Relaxed surfaces of SrBe4O5 (C2)

Miller indices refer to the conventional cell with roughly a = 4.6 Å, b = 8.0 Å, c = 15.9 Å, beta = 95.5°. A slab's termination, or an adsorbate's site, needn't be the most stable one. Unless it was free, the lattice is the bulk crystal's, which may come from another functional.

A (100) slab (48 Be, 60 O and 12 Sr atoms), relaxed in r2SCAN with the first 48 atoms held:
120
Lattice="7.9707 0 0 0 15.7551 0 0 0 25.0528" pbc="T T F"
Be 2.554 8.637 10.617
Be 0.052 8.806 10.673
Be 5.292 9.694 10.786
O 5.325 11.317 10.8
Sr 2.678 11.375 10.883
Be 5.33 12.897 11.036
Be 0.018 13.54 11.122
Be 2.669 14.178 11.195
O 2.647 0 11.383
Sr 5.324 0 11.383
Be 2.669 1.577 11.571
Be 0.018 2.215 11.644
Be 5.33 2.858 11.73
Sr 2.678 4.38 11.883
O 5.325 4.438 11.966
Be 5.292 6.061 11.98
Be 0.052 6.949 12.093
Be 2.554 7.118 12.149
O 2.615 8.787 12.252
O 7.953 8.795 12.273
O 5.311 9.142 12.32
O 1.35 2.143 12.412
O 4.004 2.105 12.401
O 6.657 2.116 12.407
O 5.336 13.339 12.64
O 2.671 13.367 12.646
O 1.326 6.34 12.733
O 0.019 13.377 12.652
O 3.968 6.687 12.779
O 6.6 6.696 12.801
Be 6.539 8.364 12.903
Be 4.038 8.533 12.96
Be 1.307 9.421 13.073
O 1.34 11.044 13.087
Sr 6.663 11.102 13.17
Be 1.345 12.624 13.323
Be 4.004 13.267 13.409
Be 6.654 13.905 13.482
Sr 1.338 15.482 13.67
O 6.633 15.482 13.67
Be 6.654 1.304 13.858
Be 4.004 1.942 13.931
Be 1.345 2.585 14.017
Sr 6.663 4.107 14.17
O 1.34 4.165 14.252
Be 1.307 5.788 14.266
Be 4.038 6.676 14.379
Be 6.539 6.845 14.436
O 5.647 9.367 7.432
Be 6.978 8.479 7.544
O 0.267 9.307 7.532
Sr 6.88 11.629 7.493
O 0.032 13.714 8.141
O 2.675 13.897 8.147
O 6.734 7.008 8.203
O 5.406 13.454 8.175
Be 1.424 12.999 8.464
Be 1.097 10.003 8.55
O 1.423 11.462 8.659
Be 5.271 9.168 8.792
Be 4.034 13.648 8.778
Be 6.638 14.079 8.879
Sr 1.243 15.551 8.964
O 6.716 0.275 9.257
Sr 6.667 4.848 9.338
Be 6.72 1.678 9.56
Be 3.994 2.397 9.602
Be 1.28 3.276 9.71
O 1.263 4.777 9.683
Be 6.617 7.421 9.673
O 2.603 2.473 9.935
O 5.384 2.532 9.917
O 4.058 8.9 9.884
O 7.954 2.537 10.049
Be 1.3 6.269 9.975
O 6.512 9 9.978
O 1.346 9.311 10.029
Be 4.121 7.328 10.072
O 5.35 6.576 10.415
O 4.005 13.641 10.432
O 2.651 6.935 10.483
O 0.02 6.967 10.508
O 1.368 13.616 10.492
O 6.636 13.715 10.496
O 4.005 8.515 14.545
O 0.019 1.841 14.621
O 2.65 1.768 14.557
O 5.353 1.867 14.561
O 6.637 8.547 14.57
O 1.365 8.906 14.637
O 5.331 6.171 15.024
Be 0.136 8.154 14.981
O 3.969 12.945 15.003
O 2.527 6.482 15.075
Be 5.285 9.214 15.078
O 1.398 12.95 15.136
O 6.589 13.009 15.117
O 0.073 6.582 15.169
Be 5.265 12.206 15.343
Be 2.632 8.061 15.38
O 5.249 10.705 15.369
Be 0.008 13.085 15.451
Be 2.735 13.804 15.493
Sr 2.681 10.634 15.715
O 2.73 15.207 15.796
Sr 5.228 15.686 16.089
Be 2.653 1.403 16.173
Be 0.048 1.834 16.275
Be 1.286 6.314 16.26
O 5.408 4.02 16.394
Be 5.083 5.48 16.503
Be 5.409 2.483 16.589
O 6.661 1.586 16.906
O 4.018 1.768 16.912
O 1.421 2.028 16.878
O 2.748 8.474 16.85
O 4.252 6.175 17.521
Be 2.992 7.003 17.509
Sr 2.894 3.853 17.56
O 1.661 6.115 17.621

A (100) slab with F added as an adsorbate (48 Be, 1 F, 60 O and 12 Sr atoms, net moment 1 μB), relaxed in r2SCAN with the first 78 atoms held:
121
Lattice="7.9707 0 0 0 15.7551 0 0 0 25.0528" pbc="T T F"
O 5.647 9.367 6.182
Sr 6.88 11.629 6.243
Be 6.978 8.479 6.294
O 0.267 9.307 6.282
O 5.406 13.454 6.925
O 0.032 13.714 6.891
O 2.675 13.897 6.897
O 6.734 7.008 6.953
Be 1.424 12.999 7.214
Be 1.097 10.003 7.3
O 1.423 11.462 7.409
Be 5.271 9.168 7.542
Be 4.034 13.648 7.528
Be 6.638 14.079 7.629
Sr 1.243 15.551 7.714
O 6.716 0.275 8.007
Sr 6.667 4.848 8.088
Be 6.72 1.678 8.31
Be 3.994 2.397 8.352
O 1.263 4.777 8.433
Be 6.617 7.421 8.423
Be 1.28 3.276 8.46
O 4.058 8.9 8.634
O 2.603 2.473 8.685
O 5.384 2.532 8.667
Be 1.3 6.269 8.725
O 6.512 9 8.728
O 7.954 2.537 8.799
Be 4.121 7.328 8.822
O 1.346 9.311 8.779
O 5.35 6.576 9.165
O 2.651 6.935 9.233
O 1.368 13.616 9.242
O 4.005 13.641 9.182
O 6.636 13.715 9.246
O 0.02 6.967 9.258
Be 2.554 8.637 9.367
Be 0.052 8.806 9.423
Be 5.292 9.694 9.536
O 5.325 11.317 9.55
Sr 2.678 11.375 9.633
Be 5.33 12.897 9.786
Be 0.018 13.54 9.872
Be 2.669 14.178 9.945
O 2.647 0 10.133
Sr 5.324 0 10.133
Be 2.669 1.577 10.321
Be 0.018 2.215 10.394
Be 5.33 2.858 10.48
Sr 2.678 4.38 10.633
O 5.325 4.438 10.716
Be 5.292 6.061 10.73
Be 0.052 6.949 10.843
Be 2.554 7.118 10.899
O 2.615 8.787 11.002
O 7.953 8.795 11.023
O 5.311 9.142 11.07
O 1.35 2.143 11.162
O 4.004 2.105 11.151
O 6.657 2.116 11.157
O 5.336 13.339 11.39
O 0.019 13.377 11.402
O 2.671 13.367 11.396
O 1.326 6.34 11.483
O 3.968 6.687 11.529
O 6.6 6.696 11.551
Be 6.539 8.364 11.653
Be 4.038 8.533 11.71
Be 1.307 9.421 11.823
O 1.34 11.044 11.837
Sr 6.663 11.102 11.92
Be 1.345 12.624 12.073
Be 4.004 13.267 12.159
Be 6.654 13.905 12.232
Sr 1.338 15.482 12.42
O 6.633 15.482 12.42
Be 6.654 1.304 12.608
Be 4.004 1.942 12.681
Be 1.339 2.605 12.852
O 1.197 4.19 12.851
Be 1.345 5.696 12.894
Sr 6.582 3.965 13.157
Be 3.986 6.659 13.185
O 5.344 1.824 13.336
Be 6.511 6.796 13.258
O 3.981 8.441 13.313
O 6.593 8.53 13.334
O 0.019 1.831 13.419
O 2.663 1.877 13.381
O 1.344 8.869 13.365
Be 0.097 8.145 13.738
O 1.381 13.116 13.738
O 5.289 6.088 13.832
O 2.497 6.404 13.797
Be 5.23 9.24 13.798
O 6.639 12.97 13.776
O 3.999 13.069 13.767
O 0.03 6.568 13.938
O 5.122 10.726 14.029
Be 5.28 12.233 14.048
Be 2.576 8.041 14.101
Be 2.693 13.86 14.201
Be 0.059 12.649 14.361
O 2.776 15.292 14.534
Sr 2.471 10.669 14.587
Sr 5.3 15.541 14.763
Be 2.725 1.184 14.942
Be 1.256 6.262 14.939
Be 0.032 1.741 15.015
O 5.313 3.939 15.311
Be 5.023 5.43 15.309
F 0.257 11.535 15.333
Be 5.368 2.393 15.491
O 1.42 1.888 15.635
O 2.615 8.342 15.6
O 6.674 1.54 15.689
O 4.028 1.633 15.754
O 1.62 5.925 16.298
O 4.176 6.11 16.33
Be 2.891 6.915 16.251
Sr 2.894 3.783 16.355

A (100) slab (48 Be, 60 O and 12 Sr atoms), relaxed in r2SCAN with the first 78 atoms held:
120
Lattice="7.9707 0 0 0 15.7551 0 0 0 25.0528" pbc="T T F"
O 5.647 9.367 6.182
Sr 6.88 11.629 6.243
Be 6.978 8.479 6.294
O 0.267 9.307 6.282
O 5.406 13.454 6.925
O 0.032 13.714 6.891
O 2.675 13.897 6.897
O 6.734 7.008 6.953
Be 1.424 12.999 7.214
Be 1.097 10.003 7.3
O 1.423 11.462 7.409
Be 5.271 9.168 7.542
Be 4.034 13.648 7.528
Be 6.638 14.079 7.629
Sr 1.243 15.551 7.714
O 6.716 0.275 8.007
Sr 6.667 4.848 8.088
Be 6.72 1.678 8.31
Be 3.994 2.397 8.352
O 1.263 4.777 8.433
Be 6.617 7.421 8.423
Be 1.28 3.276 8.46
O 4.058 8.9 8.634
O 2.603 2.473 8.685
O 5.384 2.532 8.667
Be 1.3 6.269 8.725
O 6.512 9 8.728
O 7.954 2.537 8.799
Be 4.121 7.328 8.822
O 1.346 9.311 8.779
O 5.35 6.576 9.165
O 2.651 6.935 9.233
O 1.368 13.616 9.242
O 4.005 13.641 9.182
O 6.636 13.715 9.246
O 0.02 6.967 9.258
Be 2.554 8.637 9.367
Be 0.052 8.806 9.423
Be 5.292 9.694 9.536
O 5.325 11.317 9.55
Sr 2.678 11.375 9.633
Be 5.33 12.897 9.786
Be 0.018 13.54 9.872
Be 2.669 14.178 9.945
O 2.647 0 10.133
Sr 5.324 0 10.133
Be 2.669 1.577 10.321
Be 0.018 2.215 10.394
Be 5.33 2.858 10.48
Sr 2.678 4.38 10.633
O 5.325 4.438 10.716
Be 5.292 6.061 10.73
Be 0.052 6.949 10.843
Be 2.554 7.118 10.899
O 2.615 8.787 11.002
O 7.953 8.795 11.023
O 5.311 9.142 11.07
O 1.35 2.143 11.162
O 4.004 2.105 11.151
O 6.657 2.116 11.157
O 5.336 13.339 11.39
O 0.019 13.377 11.402
O 2.671 13.367 11.396
O 1.326 6.34 11.483
O 3.968 6.687 11.529
O 6.6 6.696 11.551
Be 6.539 8.364 11.653
Be 4.038 8.533 11.71
Be 1.307 9.421 11.823
O 1.34 11.044 11.837
Sr 6.663 11.102 11.92
Be 1.345 12.624 12.073
Be 4.004 13.267 12.159
Be 6.654 13.905 12.232
Sr 1.338 15.482 12.42
O 6.633 15.482 12.42
Be 6.654 1.304 12.608
Be 4.004 1.942 12.681
O 1.155 4.201 12.827
Be 1.313 2.624 12.869
Be 1.316 5.696 12.893
Be 3.969 6.63 13.175
Be 6.51 6.773 13.234
O 5.34 1.828 13.314
Sr 6.567 3.942 13.251
O 3.974 8.494 13.309
O 6.611 8.508 13.33
O 2.675 1.956 13.404
O 1.335 8.867 13.363
O 0.019 1.819 13.464
Be 0.106 8.108 13.718
O 3.955 12.831 13.717
O 5.273 6.125 13.842
O 2.49 6.419 13.817
Be 5.274 9.179 13.833
O 0.03 6.542 13.93
O 1.382 12.909 13.887
O 6.571 12.997 13.874
Be 2.572 8.043 14.108
O 5.27 10.661 14.149
Be 5.267 12.157 14.101
Be 7.964 13.046 14.196
Be 2.749 13.719 14.176
Sr 2.67 10.614 14.403
O 2.806 15.13 14.396
Sr 5.156 0.038 14.866
Be 2.666 1.835 15
Be 1.245 6.241 14.957
Be 0.048 1.937 15.118
Be 5.031 5.567 15.376
O 5.38 4.106 15.458
O 2.656 8.48 15.577
O 1.398 2.368 15.678
Be 5.398 2.595 15.71
O 6.659 1.707 15.772
O 3.984 1.91 15.832
O 1.6 6.118 16.349
Be 2.892 7.068 16.26
O 4.181 6.283 16.37
Sr 2.915 4.06 16.668

A (100) slab with F added as an adsorbate (48 Be, 1 F, 60 O and 12 Sr atoms, net moment 1 μB), relaxed in HSE06+D4 with the first 78 atoms held:
121
Lattice="7.9707 0 0 0 15.7551 0 0 0 25.0528" pbc="T T F"
O 5.647 9.367 6.182
Sr 6.88 11.629 6.243
Be 6.978 8.479 6.294
O 0.267 9.307 6.282
O 5.406 13.454 6.925
O 0.032 13.714 6.891
O 2.675 13.897 6.897
O 6.734 7.008 6.953
Be 1.424 12.999 7.214
Be 1.097 10.003 7.3
O 1.423 11.462 7.409
Be 5.271 9.168 7.542
Be 4.034 13.648 7.528
Be 6.638 14.079 7.629
Sr 1.243 15.551 7.714
O 6.716 0.275 8.007
Sr 6.667 4.848 8.088
Be 6.72 1.678 8.31
Be 3.994 2.397 8.352
O 1.263 4.777 8.433
Be 6.617 7.421 8.423
Be 1.28 3.276 8.46
O 4.058 8.9 8.634
O 2.603 2.473 8.685
O 5.384 2.532 8.667
Be 1.3 6.269 8.725
O 6.512 9 8.728
O 7.954 2.537 8.799
Be 4.121 7.328 8.822
O 1.346 9.311 8.779
O 5.35 6.576 9.165
O 2.651 6.935 9.233
O 1.368 13.616 9.242
O 4.005 13.641 9.182
O 6.636 13.715 9.246
O 0.02 6.967 9.258
Be 2.554 8.637 9.367
Be 0.052 8.806 9.423
Be 5.292 9.694 9.536
O 5.325 11.317 9.55
Sr 2.678 11.375 9.633
Be 5.33 12.897 9.786
Be 0.018 13.54 9.872
Be 2.669 14.178 9.945
O 2.647 0 10.133
Sr 5.324 0 10.133
Be 2.669 1.577 10.321
Be 0.018 2.215 10.394
Be 5.33 2.858 10.48
Sr 2.678 4.38 10.633
O 5.325 4.438 10.716
Be 5.292 6.061 10.73
Be 0.052 6.949 10.843
Be 2.554 7.118 10.899
O 2.615 8.787 11.002
O 7.953 8.795 11.023
O 5.311 9.142 11.07
O 1.35 2.143 11.162
O 4.004 2.105 11.151
O 6.657 2.116 11.157
O 5.336 13.339 11.39
O 0.019 13.377 11.402
O 2.671 13.367 11.396
O 1.326 6.34 11.483
O 3.968 6.687 11.529
O 6.6 6.696 11.551
Be 6.539 8.364 11.653
Be 4.038 8.533 11.71
Be 1.307 9.421 11.823
O 1.34 11.044 11.837
Sr 6.663 11.102 11.92
Be 1.345 12.624 12.073
Be 4.004 13.267 12.159
Be 6.654 13.905 12.232
Sr 1.338 15.482 12.42
O 6.633 15.482 12.42
Be 6.654 1.304 12.608
Be 4.004 1.942 12.681
Be 1.333 2.624 12.802
O 1.192 4.192 12.818
Be 1.353 5.695 12.881
Sr 6.582 4.002 13.045
Be 3.999 6.658 13.163
Be 6.525 6.804 13.239
O 3.99 8.428 13.307
O 6.602 8.521 13.33
O 5.341 1.83 13.357
O 0.019 1.856 13.396
O 2.651 1.905 13.391
O 1.353 8.854 13.355
Be 0.107 8.132 13.714
O 5.308 6.085 13.79
O 2.512 6.386 13.769
Be 5.236 9.236 13.768
O 6.633 12.967 13.785
O 1.373 13.146 13.75
O 3.998 13.082 13.774
O 0.046 6.565 13.926
O 5.112 10.72 14.004
Be 5.27 12.226 14.03
Be 2.58 8.006 14.071
Be 2.687 13.871 14.212
Be 0.058 12.639 14.347
O 2.797 15.308 14.511
Sr 2.47 10.596 14.592
Sr 5.348 15.491 14.755
Be 2.826 1.143 14.866
Be 7.922 1.727 14.94
Be 1.273 6.258 14.929
O 5.365 3.917 15.206
Be 5.085 5.415 15.24
Be 5.38 2.349 15.304
F 0.27 11.521 15.31
O 1.419 1.892 15.49
O 2.612 8.28 15.571
O 6.673 1.48 15.666
O 4.04 1.623 15.708
Be 2.937 6.852 16.194
Sr 3.081 3.862 16.333
O 1.668 5.859 16.257
O 4.231 6.059 16.273

A (100) slab (48 Be, 60 O and 12 Sr atoms), relaxed in HSE06+D4 with the first 78 atoms held:
120
Lattice="7.9707 0 0 0 15.7551 0 0 0 25.0528" pbc="T T F"
O 5.647 9.367 6.182
Sr 6.88 11.629 6.243
Be 6.978 8.479 6.294
O 0.267 9.307 6.282
O 5.406 13.454 6.925
O 0.032 13.714 6.891
O 2.675 13.897 6.897
O 6.734 7.008 6.953
Be 1.424 12.999 7.214
Be 1.097 10.003 7.3
O 1.423 11.462 7.409
Be 5.271 9.168 7.542
Be 4.034 13.648 7.528
Be 6.638 14.079 7.629
Sr 1.243 15.551 7.714
O 6.716 0.275 8.007
Sr 6.667 4.848 8.088
Be 6.72 1.678 8.31
Be 3.994 2.397 8.352
O 1.263 4.777 8.433
Be 6.617 7.421 8.423
Be 1.28 3.276 8.46
O 4.058 8.9 8.634
O 2.603 2.473 8.685
O 5.384 2.532 8.667
Be 1.3 6.269 8.725
O 6.512 9 8.728
O 7.954 2.537 8.799
Be 4.121 7.328 8.822
O 1.346 9.311 8.779
O 5.35 6.576 9.165
O 2.651 6.935 9.233
O 1.368 13.616 9.242
O 4.005 13.641 9.182
O 6.636 13.715 9.246
O 0.02 6.967 9.258
Be 2.554 8.637 9.367
Be 0.052 8.806 9.423
Be 5.292 9.694 9.536
O 5.325 11.317 9.55
Sr 2.678 11.375 9.633
Be 5.33 12.897 9.786
Be 0.018 13.54 9.872
Be 2.669 14.178 9.945
O 2.647 0 10.133
Sr 5.324 0 10.133
Be 2.669 1.577 10.321
Be 0.018 2.215 10.394
Be 5.33 2.858 10.48
Sr 2.678 4.38 10.633
O 5.325 4.438 10.716
Be 5.292 6.061 10.73
Be 0.052 6.949 10.843
Be 2.554 7.118 10.899
O 2.615 8.787 11.002
O 7.953 8.795 11.023
O 5.311 9.142 11.07
O 1.35 2.143 11.162
O 4.004 2.105 11.151
O 6.657 2.116 11.157
O 5.336 13.339 11.39
O 0.019 13.377 11.402
O 2.671 13.367 11.396
O 1.326 6.34 11.483
O 3.968 6.687 11.529
O 6.6 6.696 11.551
Be 6.539 8.364 11.653
Be 4.038 8.533 11.71
Be 1.307 9.421 11.823
O 1.34 11.044 11.837
Sr 6.663 11.102 11.92
Be 1.345 12.624 12.073
Be 4.004 13.267 12.159
Be 6.654 13.905 12.232
Sr 1.338 15.482 12.42
O 6.633 15.482 12.42
Be 6.654 1.304 12.608
Be 4.004 1.942 12.681
Be 1.308 2.633 12.849
O 1.149 4.206 12.808
Be 1.316 5.693 12.882
Sr 6.562 3.944 13.209
Be 3.971 6.638 13.163
Be 6.512 6.774 13.221
O 5.339 1.831 13.304
O 3.977 8.487 13.297
O 6.613 8.499 13.319
O 2.676 1.981 13.397
O 1.336 8.865 13.35
O 0.018 1.83 13.452
Be 0.109 8.101 13.689
O 3.949 12.793 13.696
O 5.275 6.129 13.82
O 2.491 6.42 13.799
Be 5.279 9.171 13.808
O 0.037 6.547 13.911
O 1.378 12.902 13.877
O 6.567 12.984 13.858
Be 2.571 8.038 14.083
O 5.279 10.647 14.12
Be 5.266 12.14 14.075
Be 2.756 13.698 14.134
Be 7.959 13.03 14.16
O 2.843 15.107 14.32
Sr 2.675 10.598 14.372
Sr 5.146 0.064 14.855
Be 1.248 6.255 14.931
Be 2.667 1.881 14.983
Be 0.041 1.958 15.098
Be 5.035 5.564 15.338
O 5.402 4.115 15.412
O 2.662 8.475 15.548
O 1.394 2.387 15.656
Be 5.403 2.614 15.675
O 6.656 1.718 15.751
O 3.982 1.943 15.811
Be 2.898 7.064 16.219
O 1.604 6.124 16.318
O 4.178 6.27 16.331
Sr 2.907 4.081 16.633
